Relaxed structures: R-3m Ba2NF(0001) on R-3m YOF(0001)

2 cells of Ba2NF(0001) on 2 of YOF(0001), with [11-20] along [1-210]; the film is strained by −4.8% and −4.8% in the plane and +4.1% along its normal. The learned potential PET-MAD placed the film on the substrate, for up to three pairs of terminations. DFT then relaxed up to 6 Å on each side of the interface, with the rest of the substrate held and the rest of the film rigid, and the same atoms of each slab alone.

The interface (16 Ba, 20 F, 8 N, 12 O and 12 Y atoms), relaxed in r2SCAN+rVV10:
68
Lattice="3.786 0 0 0 6.5576 0 0 0 60.48" pbc="T T F"
F 1.896 1.097 7.562
F 0.003 4.375 7.562
Y 0 2.186 8.624
Y 1.893 5.464 8.624
O 0.002 0 9.195
O 1.895 3.279 9.195
O 0.001 2.186 10.88
O 1.894 5.465 10.88
Y 3.785 0.001 11.443
Y 1.892 3.279 11.443
F 1.893 1.093 12.502
F 0 4.372 12.502
F 0 0 13.859
F 1.893 3.279 13.859
Y 1.893 1.093 14.905
Y 0 4.372 14.905
O 0 2.186 15.461
O 1.893 5.465 15.461
O 1.893 1.093 17.178
O 0 4.372 17.178
Y 0 2.186 17.733
Y 1.893 5.465 17.733
F 0 0 18.78
F 1.893 3.279 18.78
F 0 2.188 20.148
F 1.893 5.458 20.133
Y 0 0.001 21.212
Y 1.893 3.271 21.164
O 0 4.392 21.742
O 1.893 1.063 21.753
O 1.893 3.261 23.372
O 0 6.556 23.588
Y 0 4.344 23.989
Y 1.893 1.167 24.079
F 3.786 2.388 25.137
F 1.893 4.911 25.384
F 1.892 0.838 26.245
Ba 1.893 3.037 27.715
Ba 3.785 6.224 27.74
N 0 1.878 29.124
N 1.894 5.197 29.455
Ba 1.891 0.829 30.797
Ba 0 4.065 30.883
F 1.895 2.983 32.736
F 0.002 6.261 32.736
Ba 0.002 1.889 34.599
Ba 1.895 5.168 34.599
N 1.897 0.798 36.154
N 0.004 4.077 36.154
Ba 1.895 2.982 37.709
Ba 0.002 6.261 37.709
F 0.002 1.89 39.573
F 1.895 5.169 39.573
Ba 1.895 0.796 41.436
Ba 0.002 4.075 41.436
N 1.897 2.983 42.99
N 0.004 6.262 42.99
Ba 0.002 1.889 44.546
Ba 1.895 5.168 44.546
F 1.895 0.797 46.41
F 0.002 4.076 46.41
Ba 1.899 2.986 48.309
Ba 0.011 6.267 48.396
N 3.785 1.892 49.729
N 1.9 5.164 50.05
Ba 1.906 0.79 51.506
Ba 0.011 4.056 51.462
F 0.013 6.244 52.879

The strained slab of R-3m Ba2NF(0001) alone (16 Ba, 8 F and 8 N atoms), relaxed in r2SCAN+rVV10:
32
Lattice="3.786 0 0 0 6.5576 0 0 0 40.32" pbc="T T F"
F 1.905 0.763 6.918
Ba 1.907 2.943 8.297
Ba 0.012 6.193 8.27
N 0.011 1.853 9.678
N 1.903 5.152 10.048
Ba 1.906 0.759 11.376
Ba 0.012 4.017 11.458
F 1.905 2.938 13.318
F 0.012 6.216 13.318
Ba 0.013 1.844 15.181
Ba 1.906 5.123 15.181
N 1.907 0.753 16.736
N 0.014 4.032 16.736
Ba 1.905 2.937 18.291
Ba 0.012 6.216 18.291
F 0.012 1.845 20.155
F 1.905 5.124 20.155
Ba 1.906 0.751 22.018
Ba 0.013 4.03 22.018
N 1.907 2.938 23.573
N 0.014 6.217 23.573
Ba 0.012 1.844 25.128
Ba 1.905 5.123 25.128
F 1.905 0.752 26.992
F 0.012 4.031 26.992
Ba 1.909 2.941 28.891
Ba 0.021 6.222 28.979
N 0.009 1.847 30.311
N 1.91 5.119 30.632
Ba 0.021 4.011 32.044
Ba 1.916 0.745 32.088
F 0.023 6.199 33.461
